Monoclinic MgZn2AsClI2 from first principles

MgZn2AsClI2 was derived from Zn3AsClI2 (Pm; itself a constructed crystal) by replacing 33.3% of the Zn by Mg in an ordered pattern.

We optimised the atoms and lattice with plane-wave r2SCAN in our DFT code, keeping the symmetry. We then ran the hybrid HSE06 (our DFT code) on the result. For comparison we relaxed it with PBEsol (our DFT code).

Computing times, on virtual CPUs of a shared AMD EPYC server
Method | k-points | One run
r2SCAN (our DFT code) | 4×7×4 | 91 s on 1 CPU
PBEsol (our DFT code) | 4×7×4 | 61 s on 1 CPU
GLLB-SC (GPAW) | 4×7×4 | not given
HSE06 (our DFT code) | 2×4×2 | 68 s on 1 CPU
Hartree-Fock (our DFT code) | 2×4×2 | 2.3 min on 1 CPU
One run is the wall time to compute the 7-atom cell from scratch, at fixed geometry with those k-points, plus any analysis of its bands, orbitals and charges, which differs between methods.

Spin-orbit coupling is left out of the properties listed below, though the crystal holds I. The formation energy's elemental references include the I2 molecule.

The crystal is monoclinic (Pm). Its primitive cell in POSCAR format:
MgZn2AsClI2
1.0
7.2564 0 -0.0068
0 4.1672 0
-0.0664 0 6.9827
Cl Mg Zn As I
1 1 2 1 2
Direct
0.1962 0.5 0.0989
0.0292 0 0.0197
0.705 0 0.473
0.5782 0.5 0.0309
0.6932 0 0.134
0.0391 0 0.6223
0.5202 0.5 0.6362

At 0 K, r2SCAN finds no imaginary vibration at the zone centre. Its r2SCAN energy of mixing from Zn3AsClI2 and Mg3AsClI2 in the Pm structure is −43 meV/atom.

Property | r2SCAN | HSE06 | PBEsol
Band gap (eV) | 2.22 | 2.62 | 1.58
Formation energy (eV/atom) | −0.937 | n/a | −0.784
Volume per atom (Å³) | 30.16 | n/a | 29.25
Mean static permittivity | 8.2 | n/a | 8.7
Bulk modulus (GPa) | n/a | n/a | 24
Harmonic-mean electron mass (m_e) | 0.242 | n/a | 0.203

In r2SCAN the gap is direct. Hartree-Fock typically makes a semiconductor's gap 5.9 eV too wide. Hartree-Fock in our DFT code disagrees on the band gap, giving 8.46 eV. TM in the program VASP has no result, as its relaxation didn't settle in 14 steps.